Relaxed point defects in GeZn6Li5Ba5RbK6F36 (Cm)

Each is one defect in a periodic cell, named by the atoms that it adds and removes. Nearby atoms may have rearranged, and its site needn't be the most stable one. Unless it was free, the lattice is the bulk crystal's, which may come from another functional.

One Zn vacancy (Ba10F72Ge2K12Li10Rb2Zn11), relaxed in r2SCAN:
119
Lattice="-10.0102 0 0.0005 5.0051 -8.6706 -0.0002 3.2615 0 18.6935" pbc="T T T"
Zn -0.018 -5.766 0.007
Zn -5.023 -2.905 0.007
Ge -0.043 0 0.048
F -1.706 -5.852 1.126
F -6.711 -2.818 1.126
F 0.817 -7.19 1.156
Ba 3.252 -5.66 1.236
F -4.247 -4.379 1.155
F 0.758 -4.291 1.155
Ba -1.754 -3.011 1.236
F -4.188 -1.481 1.156
F -4.242 -7.31 1.279
F 0.763 -1.36 1.279
Ba -6.601 0 1.349
F -1.603 0 1.257
Li -3.396 -5.813 2.408
Li 1.609 -2.858 2.408
Li -3.331 0 2.449
F 2.469 -7.142 3.432
F -2.536 -1.529 3.433
F -2.475 -7.229 3.515
F -5.055 -5.731 3.507
F -2.545 -4.389 3.505
F 2.46 -4.282 3.505
F -0.05 -2.939 3.507
F -7.48 -1.442 3.515
F -5.007 0 3.508
K -0.02 -5.787 3.586
K -5.025 -2.883 3.586
K -0.091 0 3.724
Zn 3.236 -5.74 4.68
Zn -1.769 -2.931 4.68
Zn -6.588 0 4.731
K -3.178 0 5.693
F 4.12 -7.068 5.806
Ba -3.452 -5.904 5.835
F -0.915 -4.369 5.849
F -5.92 -4.301 5.849
Ba 1.553 -2.766 5.835
F -0.885 -1.602 5.807
F -8.275 0 5.754
F -0.878 -7.175 5.888
F 1.597 -5.637 5.863
F -3.408 -3.034 5.863
F -5.883 -1.496 5.888
Li -0.063 -5.701 6.867
Li -5.068 -2.97 6.867
K 3.364 -5.754 8.028
K -1.641 -2.916 8.028
Rb -6.817 0 8.113
F -4.198 -7.105 8.309
F -1.659 -5.735 8.279
F 0.809 -4.421 8.263
F -4.196 -4.249 8.264
F -6.664 -2.936 8.279
F 0.807 -1.566 8.309
F 0.898 -7.376 8.372
F -4.107 -1.295 8.373
F -1.889 0 8.391
Zn -3.355 -5.709 9.382
Zn 1.65 -2.961 9.382
Ge -3.369 0 9.37
F 2.359 -7.395 10.443
F -2.646 -1.276 10.443
F -4.84 0 10.431
Ba 0.165 0 10.45
F -2.497 -7.18 10.576
F 4.961 -5.768 10.57
Ba -0.13 -5.63 10.567
F 2.44 -4.403 10.56
F -2.565 -4.267 10.561
Ba -5.135 -3.041 10.567
F -0.044 -2.903 10.57
F 2.508 -1.491 10.576
Li 3.327 -5.753 11.783
Li -1.678 -2.917 11.783
Li -6.765 0 11.868
F 4.097 -7.26 12.77
F -0.815 -7.216 12.782
F 1.607 -5.829 12.83
F -0.893 -4.348 12.849
F 4.112 -4.323 12.849
F -3.398 -2.841 12.83
F -5.82 -1.455 12.782
F -0.909 -1.411 12.771
F 1.592 0 12.797
K -3.38 -5.816 12.929
K 1.625 -2.855 12.929
K -3.409 0 12.923
Zn -0.066 -5.83 14.02
Zn -5.071 -2.84 14.021
Zn -0.038 0 13.967
F 5.664 -7.183 15.123
F 0.786 -4.368 15.106
F -4.219 -4.303 15.107
F 0.659 -1.487 15.123
F -1.772 0 15.071
F 0.831 -7.219 15.208
F -1.699 -5.734 15.172
Ba 3.325 -5.686 15.186
Ba -1.68 -2.985 15.186
F 3.306 -2.936 15.171
F -4.174 -1.451 15.209
K -6.878 0 15.201
Zn -3.322 0 16.335
Li -3.45 -5.675 16.402
Li 1.556 -2.996 16.402
F 2.605 -7.236 17.418
F -2.401 -1.435 17.418
K -0.163 -5.798 17.549
F 4.843 -5.606 17.482
F 2.309 -4.518 17.454
F -2.696 -4.153 17.454
F -0.162 -3.064 17.483
K -5.168 -2.873 17.549
Rb 0.053 0 17.515
F -2.752 -6.805 17.709
F 2.253 -1.865 17.708
F -4.645 0 17.728
